Relaxed structures: LiCuGa2Se4

In LiCuGa2Se4, a fraction x of the Se atoms was replaced by S. Every composition used one cell of 8 atoms with 4 of these sites, and the atoms and the lattice relaxed.

LiCuGa2Se4 (I-4), relaxed in HSE06 (our DFT code):
{"group": "I-4", "cell": {"a": 5.732, "c": 11.045}, "sites": [["Cu", "2d", 0, 0.5, 0.75], ["Ga", "2b", 0, 0, 0.5], ["Ga", "2c", 0, 0.5, 0.25], ["Li", "2a", 0, 0, 0], ["Se", "8g", 0.2413, 0.7545, 0.3731]]}

LiCuGa2Se4 (I-4), relaxed in r2SCAN+rVV10 (our DFT code):
{"group": "I-4", "cell": {"a": 5.669, "c": 11.002}, "sites": [["Cu", "2d", 0, 0.5, 0.75], ["Ga", "2b", 0, 0, 0.5], ["Ga", "2c", 0, 0.5, 0.25], ["Li", "2a", 0, 0, 0], ["Se", "8g", 0.2444, 0.2455, 0.6273]]}

LiCuGa2Se4 (I-4), relaxed in HSEsol (our DFT code):
{"group": "I-4", "cell": {"a": 5.662, "c": 10.94}, "sites": [["Cu", "2d", 0, 0.5, 0.75], ["Ga", "2b", 0, 0, 0.5], ["Ga", "2c", 0, 0.5, 0.25], ["Li", "2a", 0, 0, 0], ["Se", "8g", 0.2432, 0.7551, 0.3729]]}

LiCuGa2Se4 (I-4), relaxed in rev-vdW-DF2 (CP2K):
{"group": "I-4", "cell": {"a": 5.741, "c": 11.228}, "sites": [["Cu", "2d", 0, 0.5, 0.75], ["Ga", "2b", 0, 0, 0.5], ["Ga", "2c", 0, 0.5, 0.25], ["Li", "2a", 0, 0, 0], ["Se", "8g", 0.245, 0.2491, 0.627]]}

LiCuGa2Se3S (P1), relaxed in PBEsol (our DFT code):
8
Lattice="-0.028 5.4179 -3.9406 0.0173 5.4597 3.998 3.9355 -5.4427 -0.0061" pbc="T T T"
Se 3.913 -1.383 -1.918
Ga 1.998 2.717 -1.947
Se 1.963 6.827 0.039
Se 1.987 1.4 0.079
Ga 0.003 5.425 0.08
S 3.935 -1.398 1.92
Cu 1.881 2.81 2.034
Li 0.041 5.363 3.888

LiCuGa2Se3S (P1), relaxed in r2SCAN (our DFT code):
8
Lattice="-0.0267 5.4298 -3.9694 0.0113 5.4661 4.0196 3.9705 -5.4535 -0.0061" pbc="T T T"
Ga 2.018 2.724 -1.966
Se -0.004 4.064 -1.914
Se 1.96 6.835 0.048
Se 2.021 1.395 0.052
Ga 0.001 5.431 0.077
S 3.952 -1.397 1.923
Cu 1.89 2.81 2.037
Li 0.031 5.379 3.921

LiCuGa2Se3S (P1), relaxed in r2SCAN+rVV10 (our DFT code):
8
Lattice="-0.0274 5.4081 -3.9498 0.0129 5.4437 3.9989 3.9498 -5.4312 -0.0045" pbc="T T T"
Ga 2.006 2.713 -1.955
Se -0.007 4.052 -1.913
Se 1.959 6.804 0.044
Se 2.002 1.388 0.056
Ga 0.002 5.41 0.076
S 3.934 -1.389 1.921
Cu 1.882 2.8 2.029
Li 0.033 5.355 3.899

LiCuGa2Se3S (P1), relaxed in HSEsol (our DFT code):
8
Lattice="-0.0289 5.377 -3.9443 0.0128 5.4151 3.997 3.9458 -5.4019 -0.0055" pbc="T T T"
Ga 2.002 2.698 -1.952
Se 0.003 4.032 -1.902
Se 2.004 1.377 0.047
Ga 0 5.381 0.077
Se 1.949 6.765 0.059
S 3.918 -1.378 1.912
Cu 1.887 2.78 2.027
Li 0.03 5.326 3.896

LiCuGa2Se2S2 (C2), relaxed in PBEsol (our DFT code):
{"group": "C2", "cell": {"a": 7.718, "b": 10.732, "c": 5.45, "beta": 133.77}, "sites": [["Cu", "2b", 0, 0.7651, 0.5], ["Ga", "2a", 0, 0.4975, 0], ["Ga", "2b", 0, 0.2519, 0.5], ["Li", "2a", 0, 0.9821, 0], ["S", "4c", 0.2359, 0.3729, 0.4761], ["Se", "4c", 0.246, 0.6287, 0.9879]]}

LiCuGa2Se2S2 (C2), relaxed in r2SCAN (our DFT code):
{"group": "C2", "cell": {"a": 7.787, "b": 10.753, "c": 5.499, "beta": 133.97}, "sites": [["Cu", "2b", 0, 0.7648, 0.5], ["Ga", "2a", 0, 0.4968, 0], ["Ga", "2b", 0, 0.2522, 0.5], ["Li", "2a", 0, 0.9839, 0], ["S", "4c", 0.2331, 0.3729, 0.4745], ["Se", "4c", 0.2461, 0.6282, 0.9933]]}

LiCuGa2Se2S2 (C2), relaxed in r2SCAN+rVV10 (our DFT code):
{"group": "C2", "cell": {"a": 7.75, "b": 10.71, "c": 5.47, "beta": 133.94}, "sites": [["Cu", "2b", 0, 0.7649, 0.5], ["Ga", "2a", 0, 0.4971, 0], ["Ga", "2b", 0, 0.2521, 0.5], ["Li", "2a", 0, 0.9835, 0], ["S", "4c", 0.2341, 0.3732, 0.4761], ["Se", "4c", 0.2467, 0.628, 0.9922]]}

LiCuGa2Se2S2 (C2), relaxed in HSEsol (our DFT code):
{"group": "C2", "cell": {"a": 7.741, "b": 10.652, "c": 5.462, "beta": 133.91}, "sites": [["Cu", "2b", 0, 0.764, 0.5], ["Ga", "2a", 0, 0.4973, 0], ["Ga", "2b", 0, 0.2524, 0.5], ["Li", "2a", 0, 0.9834, 0], ["S", "4c", 0.2318, 0.3736, 0.4743], ["Se", "4c", 0.2475, 0.6279, 0.995]]}

LiCuGa2Se2S2 (C2), relaxed in rev-vdW-DF2 (CP2K):
{"group": "C2", "cell": {"a": 7.822, "b": 10.9, "c": 5.516, "beta": 133.71}, "sites": [["Cu", "2b", 0, 0.7671, 0.5], ["Ga", "2a", 0, 0.4957, 0], ["Ga", "2b", 0, 0.2497, 0.5], ["Li", "2a", 0, 0.9844, 0], ["S", "4c", 0.236, 0.3736, 0.48], ["Se", "4c", 0.2455, 0.628, 0.9864]]}

LiCuGa2SeS3 (P1), relaxed in PBEsol (our DFT code):
8
Lattice="0.0066 5.2895 -3.8642 0.05 5.2957 3.8727 3.8006 -5.272 0.0174" pbc="T T T"
Ga 1.904 2.665 -1.873
S 3.788 -1.336 -1.831
Li 0.107 -0.096 0.013
Ga 3.78 0.008 0.029
S 1.952 1.388 0.034
Se 1.947 6.645 -0.014
S 3.8 -1.325 1.895
Cu 1.923 2.739 1.862

LiCuGa2SeS3 (P1), relaxed in r2SCAN (our DFT code):
8
Lattice="0.0067 5.2986 -3.8868 0.0441 5.3075 3.8993 3.8344 -5.2847 0.0124" pbc="T T T"
Ga 1.923 2.671 -1.884
S 3.843 -1.338 -1.836
Li 0.096 -0.086 0.012
Ga 3.81 0.002 0.027
S 1.98 1.381 0.015
Se 1.94 6.656 0.007
S 3.818 -1.328 1.895
Cu 1.94 2.741 1.871

LiCuGa2SeS3 (P1), relaxed in r2SCAN+rVV10 (our DFT code):
8
Lattice="0.0054 5.2796 -3.8688 0.0447 5.2884 3.8811 3.8165 -5.2659 0.0135" pbc="T T T"
Ga 1.912 2.66 -1.875
S 3.821 -1.331 -1.833
Li 0.097 -0.089 0.012
Ga 3.792 0.003 0.028
S 1.963 1.374 0.019
Se 1.939 6.629 0.003
S 3.802 -1.321 1.894
Cu 1.93 2.732 1.864

LiCuGa2SeS3 (P1), relaxed in HSEsol (our DFT code):
8
Lattice="0.0056 5.2516 -3.8648 0.0468 5.2617 3.8789 3.8122 -5.2378 0.0135" pbc="T T T"
Ga 1.911 2.647 -1.874
S 0.016 3.918 -1.839
Li 0.098 -0.089 0.01
Ga 3.79 0.005 0.028
S 1.967 1.365 0.008
Se 1.934 6.593 0.015
S 3.787 -1.309 1.886
Cu 1.929 2.715 1.868

LiCuGa2S4 (I-4), relaxed in HSE06 (our DFT code):
{"group": "I-4", "cell": {"a": 5.444, "c": 10.471}, "sites": [["Cu", "2d", 0, 0.5, 0.75], ["Ga", "2b", 0, 0, 0.5], ["Ga", "2c", 0, 0.5, 0.25], ["Li", "2a", 0, 0, 0], ["S", "8g", 0.2378, 0.7545, 0.3731]]}

LiCuGa2S4 (I-4), relaxed in PBEsol (our DFT code):
{"group": "I-4", "cell": {"a": 5.372, "c": 10.449}, "sites": [["Cu", "2d", 0, 0.5, 0.75], ["Ga", "2b", 0, 0, 0.5], ["Ga", "2c", 0, 0.5, 0.25], ["Li", "2a", 0, 0, 0], ["S", "8g", 0.2427, 0.2445, 0.6282]]}

LiCuGa2S4 (I-4), relaxed in r2SCAN (our DFT code):
{"group": "I-4", "cell": {"a": 5.41, "c": 10.469}, "sites": [["Cu", "2d", 0, 0.5, 0.75], ["Ga", "2b", 0, 0, 0.5], ["Ga", "2c", 0, 0.5, 0.25], ["Li", "2a", 0, 0, 0], ["S", "8g", 0.2407, 0.7564, 0.3722]]}

LiCuGa2S4 (I-4), relaxed in r2SCAN+rVV10 (our DFT code):
{"group": "I-4", "cell": {"a": 5.386, "c": 10.434}, "sites": [["Cu", "2d", 0, 0.5, 0.75], ["Ga", "2b", 0, 0, 0.5], ["Ga", "2c", 0, 0.5, 0.25], ["Li", "2a", 0, 0, 0], ["S", "8g", 0.2421, 0.7559, 0.3724]]}

LiCuGa2S4 (I-4), relaxed in HSEsol (our DFT code):
{"group": "I-4", "cell": {"a": 5.382, "c": 10.383}, "sites": [["Cu", "2d", 0, 0.5, 0.75], ["Ga", "2b", 0, 0, 0.5], ["Ga", "2c", 0, 0.5, 0.25], ["Li", "2a", 0, 0, 0], ["S", "8g", 0.2399, 0.7552, 0.3727]]}

LiCuGa2S4 (I-4), relaxed in rev-vdW-DF2 (CP2K):
{"group": "I-4", "cell": {"a": 5.435, "c": 10.584}, "sites": [["Cu", "2d", 0, 0.5, 0.75], ["Ga", "2b", 0, 0, 0.5], ["Ga", "2c", 0, 0.5, 0.25], ["Li", "2a", 0, 0, 0], ["S", "8g", 0.2445, 0.245, 0.6273]]}
